Relaxed structures: In0.75Ga0.25As/In0.3125Al0.6875As0.5625Sb0.4375 on InP(001)

Each layer is strained to the substrate's lattice, and an alloy is one quasirandom cell.

A superlattice of the two layers (Al18As36Ga5In25Sb12), relaxed in r2SCAN:
96
Lattice="8.3226 0 0 0 8.3226 0 0 0 36.5688" pbc="T T T"
In 4.096 0.045 0.662
Ga 4.092 4.109 0.677
In 0.035 4.178 0.811
In 0.047 8.294 0.811
As 6.087 4.145 2.14
As 6.183 0.002 2.228
As 2.214 4.176 2.262
As 2.129 8.297 2.357
In 2.146 2.098 3.842
In 6.165 2.097 3.78
In 6.144 6.215 3.767
In 2.17 6.214 3.908
As 8.3 2.091 5.265
As 8.274 6.229 5.286
As 4.176 2.08 5.491
As 4.212 6.238 5.549
In 8.285 0.014 6.841
In 8.286 4.146 6.842
Ga 4.184 0.024 6.88
Ga 4.186 4.134 6.875
As 2.169 4.16 8.254
As 2.176 8.322 8.277
As 6.132 0.098 8.375
As 6.143 4.066 8.352
In 2.133 2.095 9.84
Ga 6.175 2.099 9.825
In 2.149 6.226 9.84
In 6.184 6.229 9.827
As 8.208 2.083 11.204
As 8.319 6.247 11.303
As 4.266 2.172 11.388
As 4.179 6.149 11.484
In 8.276 0.032 12.827
In 8.285 4.137 12.823
In 4.209 0.023 12.901
Ga 4.208 4.141 12.887
As 2.164 4.133 14.255
As 2.058 0.026 14.352
As 6.17 4.163 14.387
As 6.268 0.001 14.494
In 2.081 6.217 15.839
In 2.097 2.106 15.896
In 6.243 2.112 16.019
In 6.252 6.215 16.03
As 0.067 2.101 17.541
As 4.112 2.093 17.545
As 0.089 6.23 17.547
As 4.085 6.239 17.51
Al 4.048 8.318 18.846
Al 0.139 0.016 18.882
Al 0.153 4.156 18.899
Al 4.034 4.175 18.868
Sb 6.24 4.213 20.279
Sb 6.229 8.292 20.299
As 2.121 0.031 20.374
As 2.109 4.148 20.409
Al 2.111 6.266 21.734
Al 2.168 2.076 21.831
Al 6.227 6.239 21.891
In 6.132 2.109 22.042
Sb 4.13 6.176 23.43
Sb 0.041 6.283 23.35
Sb 0.133 2.052 23.489
As 3.983 2.152 23.508
Al 4.057 4.074 25.018
In 4.154 0.071 25.098
In 0.097 4.217 25.154
In 8.305 8.278 25.261
As 2.232 4.241 26.626
Sb 6.118 4.125 26.689
As 2.127 8.241 26.714
As 6.181 0.034 26.807
In 2.109 2.097 28.142
Al 2.216 6.226 28.056
Al 6.105 6.319 28.183
Al 6.229 2.005 28.289
Sb 0.057 6.239 29.577
As 4.099 6.255 29.617
As 4.214 2.065 29.706
As 8.291 2.062 29.672
Al 4.082 4.176 30.992
Al 4.057 8.305 31.024
Al 0.136 0.082 31.122
Al 0.117 4.06 31.084
As 2.132 4.118 32.513
Sb 6.232 4.208 32.488
Sb 6.218 8.275 32.516
As 2.142 0.041 32.577
Al 2.102 6.219 33.871
Al 2.2 2.108 34.013
Al 6.242 6.226 34.112
In 6.092 2.097 34.241
Sb 0.074 6.236 35.544
Sb 0.132 2.076 35.628
Sb 4.101 6.145 35.591
As 3.974 2.177 35.73
